Relaxed structures from a DFT study of the hcp Ru(0001) / B20 PtAl(001) junction

They can include metastable forms and reference structures, such as a clean host or a free molecule. Learned potentials proposed many of the starting structures, and made any amorphous part.

The stack (Al32Pt32Ru75), relaxed in r2SCAN under constraints:
139
Lattice="9.7549 0 0 0.1875 9.7513 0 0 0 33" pbc="T T F"
Ru 8.248 0.436 6.5
Ru 1.107 1.086 6.5
Ru 3.721 1.736 6.5
Ru 6.335 2.386 6.5
Ru 8.949 3.036 6.5
Ru 1.808 3.686 6.5
Ru 4.421 4.336 6.5
Ru 7.035 4.986 6.5
Ru 9.649 5.637 6.5
Ru 2.508 6.287 6.5
Ru 5.122 6.937 6.5
Ru 7.736 7.587 6.5
Ru 0.594 8.237 6.5
Ru 3.208 8.887 6.5
Ru 5.822 9.537 6.5
Ru 2.611 0.648 8.63
Ru 5.225 1.298 8.63
Ru 7.839 1.948 8.63
Ru 0.698 2.598 8.63
Ru 3.312 3.248 8.63
Ru 5.925 3.898 8.63
Ru 8.539 4.548 8.63
Ru 1.398 5.198 8.63
Ru 4.012 5.848 8.63
Ru 6.626 6.498 8.63
Ru 9.24 7.149 8.63
Ru 2.098 7.799 8.63
Ru 4.712 8.449 8.63
Ru 7.326 9.099 8.63
Ru 9.94 9.749 8.63
Ru 0.589 8.237 10.746
Ru 8.245 0.436 10.764
Ru 1.121 1.095 10.757
Ru 3.715 1.733 10.766
Ru 6.344 2.372 10.765
Ru 8.95 3.043 10.761
Ru 1.816 3.685 10.765
Ru 4.41 4.337 10.766
Ru 7.043 4.98 10.773
Ru 9.64 5.636 10.753
Ru 2.518 6.285 10.768
Ru 5.119 6.938 10.767
Ru 7.737 7.582 10.774
Ru 3.221 8.896 10.766
Ru 5.821 9.527 10.777
Ru 0.011 0.007 12.841
Ru 5.196 1.271 12.886
Ru 7.867 1.938 12.913
Ru 0.699 2.609 12.9
Ru 3.339 3.24 12.94
Ru 5.893 3.879 12.858
Ru 8.555 4.538 12.943
Ru 1.38 5.228 12.887
Ru 4.032 5.826 12.916
Ru 6.615 6.499 12.913
Ru 9.239 7.137 12.895
Ru 2.097 7.838 12.853
Ru 4.716 8.432 12.943
Ru 7.325 9.094 12.926
Ru 2.623 0.666 12.959
Ru 6.347 2.312 14.87
Ru 1.831 3.757 14.885
Ru 7.008 4.917 14.914
Ru 2.508 6.338 14.889
Ru 0.561 8.268 14.9
Ru 8.318 0.418 14.967
Ru 1.057 1.136 15.005
Ru 8.96 3.036 15.047
Ru 9.634 5.666 15.048
Ru 7.752 7.565 14.969
Ru 3.198 8.853 15.023
Ru 5.833 9.509 15.032
Ru 3.767 1.747 15.076
Ru 4.44 4.333 15.123
Ru 5.135 6.915 15.058
Al 2.427 0.576 17.095
Al 7.19 0.845 17.112
Al 2.545 5.354 17.126
Al 7.542 5.762 17.139
Pt 1.472 2.978 17.245
Pt 6.538 3.387 17.172
Pt 1.699 7.842 17.169
Pt 6.489 8.091 17.256
Al 8.973 8.083 17.58
Al 4.024 3.128 17.706
Al 4.086 7.994 17.706
Pt 9.69 0.665 17.818
Pt 4.801 0.722 17.902
Al 8.876 3.225 17.94
Pt 4.959 5.576 17.918
Pt 0.145 5.62 18.009
Pt 2.509 1.621 19.505
Pt 7.359 1.728 19.51
Al 1.626 4.098 19.522
Al 6.49 4.215 19.548
Pt 2.622 6.527 19.508
Pt 7.481 6.625 19.543
Al 1.666 8.976 19.459
Al 6.564 9.078 19.531
Al 0.069 1.656 20.326
Al 4.919 1.684 20.36
Pt 4.048 4.108 20.373
Pt 8.937 4.125 20.4
Al 0.157 6.576 20.384
Al 5.026 6.568 20.357
Pt 4.115 8.985 20.379
Pt 9.013 9.015 20.359
Al 2.471 0.757 21.93
Al 7.357 0.778 21.929
Pt 1.581 3.202 21.92
Pt 6.452 3.228 21.918
Al 2.57 5.636 21.929
Al 7.444 5.66 21.936
Pt 1.669 8.094 21.911
Pt 6.543 8.113 21.917
Pt 0.032 0.764 22.812
Pt 4.909 0.764 22.812
Al 4.033 3.212 22.811
Al 8.91 3.212 22.811
Pt 0.126 5.64 22.812
Pt 5.003 5.64 22.812
Al 4.127 8.088 22.811
Al 9.004 8.088 22.811
Pt 2.493 1.692 24.324
Pt 7.37 1.692 24.324
Al 1.618 4.13 24.332
Al 6.495 4.13 24.332
Pt 2.586 6.567 24.324
Pt 7.464 6.567 24.324
Al 1.712 9.005 24.332
Al 6.589 9.005 24.332
Al 0.05 1.69 25.252
Al 4.928 1.69 25.252
Pt 4.051 4.138 25.253
Pt 8.929 4.138 25.253
Al 0.144 6.566 25.252
Al 5.022 6.566 25.252
Pt 4.145 9.014 25.253
Pt 9.023 9.014 25.253

The stack (Al32Pt32Ru75), relaxed in r2SCAN under constraints:
139
Lattice="9.7549 0 0 0.1875 9.7513 0 0 0 33" pbc="T T F"
Ru 8.248 0.436 6.5
Ru 1.107 1.086 6.5
Ru 3.721 1.736 6.5
Ru 6.335 2.386 6.5
Ru 8.949 3.036 6.5
Ru 1.808 3.686 6.5
Ru 4.421 4.336 6.5
Ru 7.035 4.986 6.5
Ru 9.649 5.637 6.5
Ru 2.508 6.287 6.5
Ru 5.122 6.937 6.5
Ru 7.736 7.587 6.5
Ru 0.594 8.237 6.5
Ru 3.208 8.887 6.5
Ru 5.822 9.537 6.5
Ru 2.611 0.648 8.63
Ru 5.225 1.298 8.63
Ru 7.839 1.948 8.63
Ru 0.698 2.598 8.63
Ru 3.312 3.248 8.63
Ru 5.925 3.898 8.63
Ru 8.539 4.548 8.63
Ru 1.398 5.198 8.63
Ru 4.012 5.848 8.63
Ru 6.626 6.498 8.63
Ru 9.24 7.149 8.63
Ru 2.098 7.799 8.63
Ru 4.712 8.449 8.63
Ru 7.326 9.099 8.63
Ru 9.94 9.749 8.63
Ru 1.803 3.687 10.744
Ru 8.259 0.428 10.772
Ru 1.097 1.085 10.753
Ru 3.731 1.736 10.768
Ru 6.331 2.388 10.768
Ru 8.949 3.032 10.774
Ru 4.436 4.348 10.767
Ru 7.036 4.978 10.777
Ru 9.644 5.637 10.763
Ru 2.522 6.296 10.755
Ru 5.118 6.934 10.765
Ru 7.741 7.573 10.77
Ru 0.594 8.245 10.761
Ru 3.219 8.888 10.766
Ru 5.813 9.541 10.767
Ru 1.409 5.207 12.842
Ru 2.595 0.681 12.891
Ru 5.243 1.275 12.924
Ru 7.826 1.941 12.911
Ru 0.705 2.591 12.893
Ru 3.312 3.29 12.851
Ru 5.934 3.881 12.944
Ru 8.539 4.55 12.927
Ru 6.597 6.463 12.896
Ru 9.267 7.142 12.913
Ru 2.098 7.814 12.889
Ru 4.746 8.44 12.934
Ru 7.298 9.085 12.86
Ru 0.201 9.746 12.948
Ru 4.019 5.869 12.957
Ru 8.226 0.374 14.916
Ru 3.716 1.799 14.902
Ru 1.771 3.723 14.898
Ru 7.746 7.536 14.886
Ru 3.246 8.956 14.873
Ru 1.098 1.112 15.047
Ru 8.952 3.009 14.971
Ru 4.411 4.307 15.017
Ru 7.034 4.976 15.032
Ru 9.719 5.624 14.956
Ru 2.46 6.347 15.007
Ru 0.612 8.246 15.046
Ru 6.375 2.383 15.071
Ru 5.164 6.953 15.081
Ru 5.843 9.549 15.112
Al 3.721 0.741 17.088
Al 3.824 5.737 17.085
Al 8.601 5.971 17.102
Al 8.716 1.133 17.176
Pt 2.93 3.236 17.175
Pt 2.805 8.104 17.215
Pt 7.914 8.477 17.216
Pt 7.694 3.456 17.286
Al 0.44 3.418 17.405
Al 5.384 8.224 17.643
Al 5.296 3.323 17.661
Pt 1.326 5.746 17.827
Pt 6.128 0.93 17.912
Pt 6.221 5.847 17.887
Pt 1.323 0.961 17.998
Al 0.49 8.225 17.972
Al 2.87 2.311 19.544
Pt 3.873 4.719 19.482
Pt 8.777 4.798 19.484
Al 2.94 7.144 19.536
Al 7.814 7.263 19.503
Pt 3.957 9.56 19.481
Al 7.746 2.367 19.552
Pt 8.875 9.709 19.583
Al 1.43 4.711 20.298
Al 6.322 4.738 20.308
Al 6.396 9.613 20.321
Pt 0.45 2.328 20.443
Pt 5.32 2.322 20.381
Pt 0.512 7.186 20.397
Pt 5.407 7.189 20.373
Al 1.548 9.592 20.385
Pt 2.873 1.342 21.936
Pt 7.719 1.37 21.944
Al 3.852 3.78 21.939
Al 8.72 3.81 21.927
Pt 2.943 6.207 21.922
Pt 7.82 6.24 21.918
Al 3.949 8.646 21.939
Al 8.814 8.669 21.952
Al 0.437 1.355 22.821
Al 5.314 1.355 22.821
Pt 1.407 3.783 22.822
Pt 6.285 3.783 22.822
Al 0.531 6.231 22.821
Al 5.408 6.231 22.821
Pt 1.501 8.659 22.822
Pt 6.378 8.659 22.822
Al 2.9 2.273 24.342
Al 7.777 2.273 24.342
Pt 3.868 4.71 24.333
Pt 8.746 4.71 24.333
Al 2.993 7.148 24.342
Al 7.871 7.148 24.342
Pt 3.962 9.586 24.333
Pt 8.839 9.586 24.333
Pt 0.455 2.281 25.263
Pt 5.333 2.281 25.263
Al 1.426 4.709 25.262
Al 6.303 4.709 25.262
Pt 0.549 7.157 25.263
Pt 5.427 7.157 25.263
Al 1.519 9.585 25.262
Al 6.397 9.585 25.262

The stack (Al31Pt31Ru75), relaxed in r2SCAN under constraints:
137
Lattice="9.7549 0 0 0.1875 9.7513 0 0 0 33" pbc="T T F"
Ru 8.248 0.436 6.5
Ru 1.107 1.086 6.5
Ru 3.721 1.736 6.5
Ru 6.335 2.386 6.5
Ru 8.949 3.036 6.5
Ru 1.808 3.686 6.5
Ru 4.421 4.336 6.5
Ru 7.035 4.986 6.5
Ru 9.649 5.637 6.5
Ru 2.508 6.287 6.5
Ru 5.122 6.937 6.5
Ru 7.736 7.587 6.5
Ru 0.594 8.237 6.5
Ru 3.208 8.887 6.5
Ru 5.822 9.537 6.5
Ru 2.611 0.648 8.63
Ru 5.225 1.298 8.63
Ru 7.839 1.948 8.63
Ru 0.698 2.598 8.63
Ru 3.312 3.248 8.63
Ru 5.925 3.898 8.63
Ru 8.539 4.548 8.63
Ru 1.398 5.198 8.63
Ru 4.012 5.848 8.63
Ru 6.626 6.498 8.63
Ru 9.24 7.149 8.63
Ru 2.098 7.799 8.63
Ru 4.712 8.449 8.63
Ru 7.326 9.099 8.63
Ru 9.94 9.749 8.63
Ru 8.247 0.435 10.767
Ru 1.111 1.08 10.762
Ru 3.725 1.734 10.758
Ru 6.344 2.379 10.764
Ru 8.952 3.032 10.76
Ru 1.81 3.686 10.755
Ru 4.43 4.341 10.756
Ru 7.036 4.988 10.765
Ru 9.654 5.642 10.757
Ru 2.508 6.285 10.768
Ru 5.131 6.937 10.765
Ru 7.734 7.587 10.765
Ru 0.603 8.232 10.765
Ru 3.205 8.882 10.762
Ru 5.835 9.533 10.763
Ru 2.612 0.649 12.894
Ru 5.245 1.289 12.879
Ru 7.852 1.95 12.932
Ru 0.709 2.585 12.879
Ru 3.332 3.259 12.883
Ru 5.934 3.889 12.898
Ru 8.549 4.551 12.876
Ru 1.388 5.204 12.91
Ru 4.025 5.841 12.88
Ru 6.628 6.502 12.934
Ru 9.25 7.156 12.889
Ru 2.091 7.787 12.931
Ru 4.727 8.456 12.885
Ru 7.324 9.103 12.938
Ru 0.194 9.728 12.89
Ru 1.843 3.67 14.923
Ru 8.281 0.441 15.015
Ru 1.1 1.057 14.951
Ru 3.764 1.767 14.956
Ru 6.32 2.392 14.972
Ru 8.984 3.083 15
Ru 4.456 4.365 14.971
Ru 7.074 4.909 14.956
Ru 9.578 5.667 15.002
Ru 2.549 6.218 15.003
Ru 5.076 6.946 14.989
Ru 7.782 7.586 15.021
Ru 0.576 8.241 15.031
Ru 3.224 8.882 14.965
Ru 5.81 9.557 15.006
Al 2.688 0.62 17.036
Al 1.16 5.103 17.046
Al 6.597 6.387 16.971
Al 2.272 7.632 17.074
Al 7.398 9.113 17.142
Al 7.897 2.06 17.165
Pt 0.916 2.609 17.171
Al 3.401 3.348 17.225
Pt 5.132 1.585 17.311
Pt 4.726 8.529 17.298
Pt 9.7 0.112 17.415
Pt 8.371 4.471 17.391
Pt 4.097 5.755 17.371
Pt 9.284 7.168 17.487
Al 5.915 3.385 18.99
Pt 1.949 6.007 19.247
Pt 6.871 0.854 19.251
Pt 1.891 1.076 19.342
Pt 6.803 5.782 19.318
Al 1.017 8.417 19.336
Al 0.979 3.566 19.381
Al 5.98 8.224 19.36
Al 4.369 0.967 19.921
Al 9.259 5.84 19.945
Pt 3.486 3.432 20.044
Al 4.388 5.826 20.043
Al 9.211 0.985 20.073
Pt 8.279 3.406 20.119
Pt 3.513 8.327 20.068
Pt 8.412 8.253 20.165
Pt 5.836 2.456 21.585
Al 1.896 0.037 21.677
Al 6.747 0.017 21.687
Pt 0.968 2.507 21.678
Al 1.98 4.923 21.658
Al 6.83 4.852 21.702
Pt 5.918 7.307 21.677
Pt 1.058 7.357 21.66
Pt 4.306 0.026 22.541
Pt 9.183 0.026 22.541
Al 3.429 2.474 22.54
Al 8.307 2.474 22.54
Pt 4.4 4.901 22.541
Pt 9.277 4.901 22.541
Al 3.523 7.349 22.54
Al 8.401 7.349 22.54
Pt 1.889 0.953 24.053
Pt 6.767 0.953 24.053
Al 1.015 3.391 24.061
Al 5.892 3.391 24.061
Pt 1.983 5.829 24.053
Pt 6.861 5.829 24.053
Al 1.108 8.267 24.061
Al 5.986 8.267 24.061
Al 4.324 0.952 24.981
Al 9.202 0.952 24.981
Pt 3.448 3.4 24.982
Pt 8.325 3.4 24.982
Al 4.418 5.827 24.981
Al 9.296 5.827 24.981
Pt 3.542 8.276 24.982
Pt 8.419 8.276 24.982

The stack (Al32Pt32Ru74), relaxed in r2SCAN under constraints:
138
Lattice="9.7549 0 0 0.1875 9.7513 0 0 0 33" pbc="T T F"
Ru 8.248 0.436 6.5
Ru 1.107 1.086 6.5
Ru 3.721 1.736 6.5
Ru 6.335 2.386 6.5
Ru 8.949 3.036 6.5
Ru 1.808 3.686 6.5
Ru 4.421 4.336 6.5
Ru 7.035 4.986 6.5
Ru 9.649 5.637 6.5
Ru 2.508 6.287 6.5
Ru 5.122 6.937 6.5
Ru 7.736 7.587 6.5
Ru 0.594 8.237 6.5
Ru 3.208 8.887 6.5
Ru 5.822 9.537 6.5
Ru 2.611 0.648 8.63
Ru 5.225 1.298 8.63
Ru 7.839 1.948 8.63
Ru 0.698 2.598 8.63
Ru 3.312 3.248 8.63
Ru 5.925 3.898 8.63
Ru 8.539 4.548 8.63
Ru 1.398 5.198 8.63
Ru 4.012 5.848 8.63
Ru 6.626 6.498 8.63
Ru 9.24 7.149 8.63
Ru 2.098 7.799 8.63
Ru 4.712 8.449 8.63
Ru 7.326 9.099 8.63
Ru 9.94 9.749 8.63
Ru 9.645 5.636 10.749
Ru 8.239 0.44 10.767
Ru 1.111 1.079 10.778
Ru 3.719 1.723 10.758
Ru 6.337 2.379 10.764
Ru 8.936 3.032 10.755
Ru 1.817 3.679 10.762
Ru 4.426 4.344 10.753
Ru 7.047 4.994 10.757
Ru 2.514 6.285 10.769
Ru 5.126 6.949 10.76
Ru 7.736 7.602 10.769
Ru 0.611 8.235 10.764
Ru 3.214 8.882 10.766
Ru 5.828 9.528 10.773
Ru 5.215 1.243 12.866
Ru 7.838 1.946 12.941
Ru 0.673 2.608 12.877
Ru 3.347 3.226 12.874
Ru 5.937 3.932 12.857
Ru 8.557 4.545 12.905
Ru 1.38 5.194 12.875
Ru 4.02 5.853 12.888
Ru 6.636 6.535 12.931
Ru 9.249 7.138 12.861
Ru 2.123 7.78 12.93
Ru 4.738 8.483 12.922
Ru 7.3 9.137 12.918
Ru 9.917 9.737 12.885
Ru 2.62 0.621 12.952
Ru 1.045 1.09 14.916
Ru 6.226 2.393 14.904
Ru 1.888 3.587 14.872
Ru 4.421 4.385 14.928
Ru 7.059 4.991 14.927
Ru 0.625 8.197 14.946
Ru 3.729 1.714 15.022
Ru 9.585 5.684 14.986
Ru 2.526 6.152 14.978
Ru 5.099 6.98 14.998
Ru 7.808 7.662 14.98
Ru 8.253 0.458 15.067
Ru 8.972 3.056 15.064
Ru 3.235 8.886 15.059
Pt 6.028 9.489 16.609
Al 6.77 6.853 17.04
Al 7.018 2.015 17.115
Al 2.028 2.187 17.06
Pt 1.069 4.662 17.115
Al 1.956 7.164 17.105
Pt 5.873 4.424 17.165
Pt 1.183 9.536 17.18
Al 8.357 4.546 17.509
Al 8.415 9.356 17.618
Al 3.466 4.664 17.68
Pt 9.23 6.97 17.738
Al 3.671 9.539 17.683
Pt 4.473 2.109 17.827
Pt 4.411 7.081 17.817
Pt 9.322 2.152 17.889
Al 5.894 0.604 19.303
Pt 6.898 3.089 19.432
Pt 2.026 3.16 19.428
Al 1.083 5.622 19.43
Al 5.953 5.552 19.41
Pt 6.962 7.962 19.369
Al 1.039 0.732 19.478
Pt 2.103 8.019 19.473
Pt 8.301 0.642 20.239
Al 9.395 7.98 20.231
Pt 3.495 0.667 20.269
Al 4.454 3.104 20.254
Al 9.31 3.11 20.279
Pt 8.406 5.537 20.27
Pt 3.54 5.556 20.28
Al 4.54 7.976 20.274
Al 1.988 2.194 21.831
Al 6.856 2.175 21.827
Pt 1.075 4.646 21.816
Pt 5.955 4.641 21.817
Al 2.065 7.066 21.848
Al 6.949 7.062 21.825
Pt 1.163 9.525 21.824
Pt 6.061 9.513 21.806
Pt 4.411 2.184 22.71
Pt 9.288 2.184 22.71
Al 3.534 4.632 22.709
Al 8.412 4.632 22.709
Pt 4.505 7.06 22.71
Pt 9.382 7.06 22.71
Al 3.628 9.508 22.709
Al 8.506 9.508 22.709
Al 1.026 0.674 24.23
Al 5.903 0.674 24.23
Pt 1.994 3.112 24.222
Pt 6.872 3.112 24.222
Al 1.12 5.55 24.23
Al 5.997 5.55 24.23
Pt 2.088 7.987 24.222
Pt 6.966 7.987 24.222
Al 4.429 3.111 25.15
Al 9.307 3.111 25.15
Al 4.523 7.986 25.15
Al 9.401 7.986 25.15
Pt 3.459 0.683 25.151
Pt 8.337 0.683 25.151
Pt 3.553 5.559 25.151
Pt 8.43 5.559 25.151

The stack (Al31Pt31Ru75), relaxed in r2SCAN under constraints:
137
Lattice="9.7549 0 0 0.1875 9.7513 0 0 0 33" pbc="T T F"
Ru 8.248 0.436 6.5
Ru 1.107 1.086 6.5
Ru 3.721 1.736 6.5
Ru 6.335 2.386 6.5
Ru 8.949 3.036 6.5
Ru 1.808 3.686 6.5
Ru 4.421 4.336 6.5
Ru 7.035 4.986 6.5
Ru 9.649 5.637 6.5
Ru 2.508 6.287 6.5
Ru 5.122 6.937 6.5
Ru 7.736 7.587 6.5
Ru 0.594 8.237 6.5
Ru 3.208 8.887 6.5
Ru 5.822 9.537 6.5
Ru 2.611 0.648 8.63
Ru 5.225 1.298 8.63
Ru 7.839 1.948 8.63
Ru 0.698 2.598 8.63
Ru 3.312 3.248 8.63
Ru 5.925 3.898 8.63
Ru 8.539 4.548 8.63
Ru 1.398 5.198 8.63
Ru 4.012 5.848 8.63
Ru 6.626 6.498 8.63
Ru 9.24 7.149 8.63
Ru 2.098 7.799 8.63
Ru 4.712 8.449 8.63
Ru 7.326 9.099 8.63
Ru 9.94 9.749 8.63
Ru 8.259 0.425 10.749
Ru 8.96 3.042 10.746
Ru 1.113 1.089 10.755
Ru 3.73 1.74 10.759
Ru 6.329 2.389 10.768
Ru 1.819 3.7 10.763
Ru 4.425 4.342 10.775
Ru 7.03 4.982 10.775
Ru 9.654 5.639 10.758
Ru 2.516 6.289 10.776
Ru 5.122 6.936 10.778
Ru 7.735 7.582 10.768
Ru 0.601 8.24 10.76
Ru 3.208 8.89 10.766
Ru 5.823 9.533 10.762
Ru 7.863 1.931 12.845
Ru 0.009 0.003 12.906
Ru 2.624 0.658 12.884
Ru 5.221 1.294 12.913
Ru 0.718 2.612 12.865
Ru 3.327 3.26 12.928
Ru 5.918 3.902 12.935
Ru 8.539 4.544 12.888
Ru 1.419 5.206 12.924
Ru 4.015 5.858 12.944
Ru 6.637 6.502 12.933
Ru 9.235 7.158 12.871
Ru 2.107 7.804 12.919
Ru 4.693 8.454 12.909
Ru 7.332 9.087 12.864
Ru 8.202 0.429 14.937
Ru 6.422 2.28 14.94
Ru 8.93 3.016 14.892
Ru 9.58 5.669 14.933
Ru 0.575 8.205 14.946
Ru 5.865 9.459 14.935
Ru 1.151 1.137 14.98
Ru 3.717 1.751 15.038
Ru 1.844 3.726 15.005
Ru 4.372 4.371 14.997
Ru 7.053 4.94 15.041
Ru 5.1 6.953 15.046
Ru 7.736 7.575 15.044
Ru 3.153 8.922 15.026
Ru 2.499 6.324 15.053
Al 9.719 0.046 16.967
Al 5.04 0.792 17.082
Pt 0.555 2.683 17.142
Pt 5.601 3.272 17.15
Al 1.059 5.203 17.138
Al 8.07 3.809 17.248
Al 5.867 5.745 17.165
Al 3.962 7.934 17.251
Al 3.099 3.123 17.427
Pt 8.462 6.309 17.358
Pt 1.559 7.688 17.382
Pt 6.447 8.282 17.424
Pt 2.478 0.628 17.484
Pt 7.584 1.225 17.552
Pt 9.422 4.44 19.35
Pt 4.522 4.694 19.255
Pt 4.618 9.495 19.337
Al 0.534 1.946 19.414
Al 5.474 2.182 19.374
Al 0.504 6.843 19.374
Pt 9.477 9.336 19.36
Al 5.493 7.035 19.452
Al 7.052 9.502 19.956
Pt 2.988 2.175 20.126
Al 2.115 4.603 20.141
Al 6.943 4.622 20.13
Pt 3.007 7.052 20.058
Al 2.185 9.444 20.063
Pt 7.886 7.028 20.188
Pt 7.853 2.171 20.254
Al 4.416 0.691 21.739
Pt 0.553 3.069 21.706
Pt 5.398 3.116 21.739
Al 9.378 5.512 21.73
Al 4.483 5.567 21.707
Pt 0.642 7.935 21.697
Pt 5.498 8.009 21.742
Al 9.291 0.624 21.751
Pt 1.98 0.667 22.608
Pt 6.857 0.667 22.608
Al 2.95 3.095 22.607
Al 7.827 3.095 22.607
Pt 2.073 5.543 22.608
Pt 6.951 5.543 22.608
Al 3.044 7.97 22.607
Al 7.921 7.97 22.607
Al 0.487 2.177 24.128
Al 5.365 2.177 24.128
Pt 4.49 4.615 24.12
Pt 9.367 4.615 24.12
Al 0.581 7.053 24.128
Al 5.458 7.053 24.128
Pt 4.584 9.491 24.12
Pt 9.461 9.491 24.12
Pt 2.931 2.169 25.049
Pt 7.809 2.169 25.049
Al 2.055 4.617 25.048
Al 6.932 4.617 25.048
Pt 3.025 7.044 25.049
Pt 7.902 7.044 25.049
Al 2.149 9.492 25.048
Al 7.026 9.492 25.048

The stack (Al32Pt32Ru75), relaxed in r2SCAN under constraints:
139
Lattice="9.7549 0 0 0.1875 9.7513 0 0 0 33" pbc="T T F"
Ru 8.248 0.436 6.5
Ru 1.107 1.086 6.5
Ru 3.721 1.736 6.5
Ru 6.335 2.386 6.5
Ru 8.949 3.036 6.5
Ru 1.808 3.686 6.5
Ru 4.421 4.336 6.5
Ru 7.035 4.986 6.5
Ru 9.649 5.637 6.5
Ru 2.508 6.287 6.5
Ru 5.122 6.937 6.5
Ru 7.736 7.587 6.5
Ru 0.594 8.237 6.5
Ru 3.208 8.887 6.5
Ru 5.822 9.537 6.5
Ru 2.611 0.648 8.63
Ru 5.225 1.298 8.63
Ru 7.839 1.948 8.63
Ru 0.698 2.598 8.63
Ru 3.312 3.248 8.63
Ru 5.925 3.898 8.63
Ru 8.539 4.548 8.63
Ru 1.398 5.198 8.63
Ru 4.012 5.848 8.63
Ru 6.626 6.498 8.63
Ru 9.24 7.149 8.63
Ru 2.098 7.799 8.63
Ru 4.712 8.449 8.63
Ru 7.326 9.099 8.63
Ru 9.94 9.749 8.63
Ru 8.252 0.439 10.761
Ru 1.1 1.091 10.754
Ru 3.732 1.745 10.767
Ru 6.332 2.385 10.77
Ru 8.942 3.036 10.763
Ru 1.814 3.683 10.756
Ru 4.42 4.335 10.766
Ru 7.038 4.984 10.767
Ru 9.638 5.644 10.756
Ru 2.525 6.287 10.762
Ru 5.121 6.932 10.766
Ru 7.743 7.576 10.761
Ru 0.597 8.236 10.757
Ru 3.216 8.88 10.764
Ru 5.82 9.543 10.755
Ru 1.398 5.202 12.838
Ru 0.014 0 12.915
Ru 2.606 0.666 12.851
Ru 5.24 1.286 12.923
Ru 7.828 1.965 12.915
Ru 0.686 2.61 12.879
Ru 3.308 3.275 12.933
Ru 5.913 3.888 12.9
Ru 8.529 4.537 12.926
Ru 4.04 5.839 12.938
Ru 6.613 6.483 12.906
Ru 9.244 7.157 12.923
Ru 2.106 7.793 12.905
Ru 4.737 8.427 12.91
Ru 7.324 9.093 12.86
Ru 8.242 0.43 14.932
Ru 1.136 1.14 14.943
Ru 2.527 6.244 14.937
Ru 7.692 7.593 14.932
Ru 3.249 8.949 14.892
Ru 3.703 1.72 14.96
Ru 6.288 2.412 15.032
Ru 8.952 3.017 15.011
Ru 1.738 3.735 15.01
Ru 7.005 4.966 14.987
Ru 9.683 5.63 14.967
Ru 0.637 8.251 15.025
Ru 5.86 9.499 15.017
Ru 4.451 4.318 15.067
Ru 5.133 6.947 15.099
Al 2.748 7.712 16.927
Al 9.091 7.072 16.985
Al 9.725 0.306 17.05
Al 7.675 1.899 17.098
Al 3.097 3.182 17.071
Al 8.631 4.464 17.141
Pt 2.578 0.557 17.231
Al 5.049 1.109 17.203
Pt 7.523 9.127 17.23
Pt 1.471 5.435 17.311
Al 4.306 5.666 17.433
Pt 6.78 6.235 17.38
Pt 0.565 2.676 17.509
Pt 5.701 3.495 17.731
Pt 4.957 8.413 17.74
Pt 0.923 8.215 18.337
Pt 3.257 2.291 19.441
Pt 8.126 2.495 19.475
Al 2.278 4.651 19.516
Al 7.164 4.894 19.517
Pt 3.248 7.003 19.474
Pt 8.221 7.321 19.534
Al 7.192 0.055 19.557
Al 2.55 9.637 19.619
Al 5.725 7.236 20.052
Al 0.794 2.276 20.239
Al 5.692 2.359 20.242
Pt 9.628 4.73 20.403
Pt 4.774 4.752 20.352
Pt 4.964 9.704 20.389
Al 0.868 7.075 20.496
Pt 9.772 9.682 20.513
Al 3.215 1.372 21.937
Al 8.068 1.419 21.92
Pt 2.29 3.778 21.921
Pt 7.163 3.847 21.912
Al 3.316 6.219 21.919
Al 8.153 6.285 21.903
Pt 2.447 8.68 21.944
Pt 7.24 8.7 21.917
Pt 0.76 1.373 22.815
Pt 5.637 1.373 22.815
Al 4.761 3.821 22.814
Al 9.638 3.821 22.814
Pt 0.854 6.249 22.815
Pt 5.731 6.249 22.815
Al 4.855 8.697 22.814
Al 9.732 8.697 22.814
Pt 3.221 2.301 24.327
Pt 8.098 2.301 24.327
Al 2.346 4.739 24.336
Al 7.224 4.739 24.336
Pt 3.315 7.176 24.327
Pt 8.192 7.176 24.327
Al 2.44 9.614 24.336
Al 7.317 9.614 24.336
Al 0.779 2.299 25.255
Al 5.656 2.299 25.255
Pt 4.78 4.747 25.256
Pt 9.657 4.747 25.256
Al 0.872 7.175 25.255
Al 5.75 7.175 25.255
Pt 4.873 9.623 25.256
Pt 9.751 9.623 25.256

One of the parted halves (Ru75), relaxed in r2SCAN with the first 30 atoms held:
75
Lattice="9.7549 0 0 0.1875 9.7513 0 0 0 33" pbc="T T F"
Ru 8.248 0.436 6.5
Ru 1.107 1.086 6.5
Ru 3.721 1.736 6.5
Ru 6.335 2.386 6.5
Ru 8.949 3.036 6.5
Ru 1.808 3.686 6.5
Ru 4.421 4.336 6.5
Ru 7.035 4.986 6.5
Ru 9.649 5.637 6.5
Ru 2.508 6.287 6.5
Ru 5.122 6.937 6.5
Ru 7.736 7.587 6.5
Ru 0.594 8.237 6.5
Ru 3.208 8.887 6.5
Ru 5.822 9.537 6.5
Ru 2.611 0.648 8.63
Ru 5.225 1.298 8.63
Ru 7.839 1.948 8.63
Ru 0.698 2.598 8.63
Ru 3.312 3.248 8.63
Ru 5.925 3.898 8.63
Ru 8.539 4.548 8.63
Ru 1.398 5.198 8.63
Ru 4.012 5.848 8.63
Ru 6.626 6.498 8.63
Ru 9.24 7.149 8.63
Ru 2.098 7.799 8.63
Ru 4.712 8.449 8.63
Ru 7.326 9.099 8.63
Ru 9.94 9.749 8.63
Ru 8.25 0.434 10.762
Ru 1.109 1.084 10.762
Ru 3.723 1.735 10.762
Ru 6.337 2.385 10.762
Ru 8.951 3.035 10.762
Ru 1.81 3.685 10.762
Ru 4.423 4.335 10.762
Ru 7.037 4.985 10.762
Ru 9.651 5.635 10.762
Ru 2.51 6.285 10.762
Ru 5.124 6.935 10.762
Ru 7.737 7.585 10.762
Ru 0.596 8.236 10.762
Ru 3.21 8.885 10.762
Ru 5.824 9.535 10.762
Ru 9.753 -0.001 12.91
Ru 2.612 0.649 12.91
Ru 5.226 1.299 12.91
Ru 7.84 1.949 12.91
Ru 0.699 2.599 12.91
Ru 3.312 3.25 12.91
Ru 5.926 3.9 12.91
Ru 8.54 4.55 12.909
Ru 1.399 5.2 12.911
Ru 4.013 5.85 12.909
Ru 6.627 6.5 12.911
Ru 9.241 7.15 12.909
Ru 2.099 7.8 12.911
Ru 4.713 8.45 12.91
Ru 7.327 9.1 12.91
Ru 8.253 0.44 14.961
Ru 1.112 1.088 14.96
Ru 3.726 1.739 14.961
Ru 6.339 2.388 14.96
Ru 8.954 3.04 14.96
Ru 1.812 3.688 14.961
Ru 4.426 4.341 14.961
Ru 7.041 4.989 14.961
Ru 9.654 5.64 14.961
Ru 2.512 6.289 14.96
Ru 5.127 6.939 14.961
Ru 7.74 7.59 14.96
Ru 0.6 8.239 14.961
Ru 3.213 8.891 14.961
Ru 5.827 9.539 14.961
